Relaxed surfaces of ScAl2B6 (Pbam)

Miller indices refer to the conventional cell with roughly a = 8.8 Å, b = 11.1 Å, c = 3.3 Å. A slab's termination, or an adsorbate's site, needn't be the most stable one. Unless it was free, the lattice is the bulk crystal's, which may come from another functional.

A (301) slab (40 Al, 120 B and 20 Sc atoms), relaxed in r2SCAN:
180
Lattice="11.037 0 0 0 13.3451 0 0 0 25.8171" pbc="T T F"
B 4.599 10.252 7.717
B 6.283 1.226 7.79
B 3.596 5.71 7.839
B 5.212 5.889 7.756
Al 4.202 7.864 7.836
Al 3.494 12.191 7.751
B 3.129 1.122 7.865
B 3.026 10.036 7.897
Sc 4.521 3.218 7.984
Al 7.464 2.998 8.092
Al 7.035 7.164 8.141
B 4.781 0.641 8.222
B 7.809 0.836 8.162
Al 1.731 6.67 8.204
Sc 6.476 11.951 8.158
B 8.09 5.2 8.257
B 7.489 9.594 8.328
Al 1.43 2.411 8.503
B 6.381 4.904 8.474
B 5.868 9.43 8.475
B 0.859 4.781 8.622
Al 9.175 10.853 8.627
B 0.358 0.307 8.739
B 2.581 4.647 8.744
B 1.998 0.14 8.782
Al 9.76 1.674 8.805
B 10.321 9.067 8.811
B 2.331 8.867 8.881
Sc 0.964 10.999 9.012
Sc 10.033 6.427 9.118
B 8.708 8.697 9.137
B 8.44 13.006 9.198
B 9.027 4.12 9.26
B 0.71 8.387 9.331
B 10.737 3.903 9.484
B 10.195 12.744 9.482
B 4.636 12.775 9.695
B 5.216 8.306 9.814
B 6.211 3.711 9.862
Al 4.154 10.431 9.894
B 2.914 12.506 9.938
Al 3.516 1.335 9.986
B 3.138 3.57 9.994
B 3.535 8.102 9.974
Sc 4.552 5.727 10.191
Sc 6.44 1.118 10.346
B 7.847 3.28 10.328
Al 7.485 5.473 10.345
B 8.145 7.637 10.374
B 7.522 12.079 10.405
B 4.782 3.102 10.525
Al 6.985 9.801 10.49
B 5.816 11.925 10.645
B 0.885 7.26 10.743
B 6.396 7.435 10.682
B 0.272 2.788 10.781
Al 1.394 5.012 10.793
B 10.317 11.576 10.861
B 1.957 2.659 10.985
B 2.619 7.083 11.032
Al 1.973 9.207 11.061
B 2.37 11.424 11.105
Sc 0.956 0.228 11.195
Al 9.066 0.067 11.32
Sc 10.098 8.974 11.328
B 8.691 11.184 11.358
B 8.396 2.204 11.492
Al 9.664 4.24 11.545
B 9.047 6.632 11.494
B 0.713 10.97 11.575
B 10.153 1.963 11.74
B 10.743 6.44 11.694
B 4.621 1.921 11.883
B 5.24 10.787 11.935
B 6.225 6.249 12.043
Al 4.147 12.942 12.012
B 2.87 1.682 12.116
Al 3.504 3.855 12.197
B 3.158 6.066 12.247
B 3.546 10.594 12.152
Sc 4.578 8.234 12.315
Sc 6.456 3.645 12.466
B 7.868 5.791 12.527
Al 7.514 7.999 12.529
B 7.489 1.233 12.616
B 8.157 10.157 12.573
B 4.794 5.633 12.744
Al 6.908 12.297 12.719
B 5.794 1.096 12.854
B 6.407 9.946 12.866
B 0.275 5.301 12.964
B 0.889 9.796 12.952
B 10.313 0.763 13.073
Al 1.389 7.444 13.098
B 1.971 5.163 13.201
B 2.638 9.584 13.244
B 2.35 0.605 13.29
Al 1.996 11.743 13.288
Sc 0.938 2.751 13.351
Sc 10.097 11.508 13.503
B 8.676 0.33 13.57
Al 9.022 2.541 13.62
B 8.388 4.714 13.701
B 9.065 9.147 13.665
B 0.706 0.147 13.774
Al 9.665 6.799 13.805
B 10.139 4.476 13.934
B 10.758 8.954 13.882
B 4.635 4.434 14.078
B 5.225 13.302 14.124
B 6.231 8.771 14.242
Al 4.146 2.156 14.272
B 2.877 4.193 14.325
B 3.529 13.109 14.324
Al 3.548 6.329 14.497
B 3.173 8.557 14.459
Sc 4.579 10.768 14.489
Sc 6.474 6.168 14.623
B 7.888 8.317 14.712
B 7.476 3.737 14.832
Al 7.492 10.534 14.756
B 8.137 12.658 14.786
Al 6.912 1.384 15.024
B 5.791 3.608 15.036
B 4.798 8.166 14.956
B 0.878 12.307 15.135
B 6.403 12.482 15.074
B 0.298 7.816 15.172
B 10.301 3.294 15.292
Al 1.467 9.94 15.327
B 2.004 7.662 15.412
B 2.626 12.104 15.443
Al 1.966 0.923 15.472
B 2.328 3.117 15.489
Sc 0.921 5.278 15.471
Sc 10.07 0.669 15.626
B 8.657 2.826 15.824
Al 9.034 5.061 15.831
B 9.053 11.64 15.843
B 8.432 7.236 15.879
Al 9.673 9.31 15.924
B 0.693 2.685 15.955
B 10.735 11.435 16.003
B 10.155 6.966 16.122
B 5.218 2.494 16.334
B 4.677 6.997 16.335
B 6.228 11.354 16.486
B 3.508 2.277 16.557
B 2.922 6.735 16.619
B 3.189 11.045 16.68
Sc 4.514 13.315 16.699
Sc 6.483 8.742 16.805
B 7.849 10.875 16.936
Al 4.241 4.722 17.012
B 7.516 6.256 17.035
B 4.803 10.675 17.006
B 8.099 1.749 17.073
B 5.876 6.09 17.078
B 6.378 1.615 17.196
Al 3.656 8.889 17.19
B 0.862 1.492 17.343
Al 6.949 3.985 17.314
B 0.349 10.312 17.342
B 1.97 10.147 17.489
B 2.571 1.197 17.56
B 10.299 5.755 17.595
Al 7.249 13.071 17.613
Al 1.945 3.399 17.725
B 2.29 5.56 17.655
Sc 0.958 7.79 17.659
Al 1.516 12.577 17.676
Sc 10.04 3.178 17.834
B 8.545 9.706 17.92
B 9.114 0.687 17.978
B 0.765 5.17 18.027
B 8.647 5.274 17.952
Al 9.721 11.878 17.981
B 10.73 0.507 18.061
Al 9.013 7.55 18.066
B 10.118 9.489 18.1
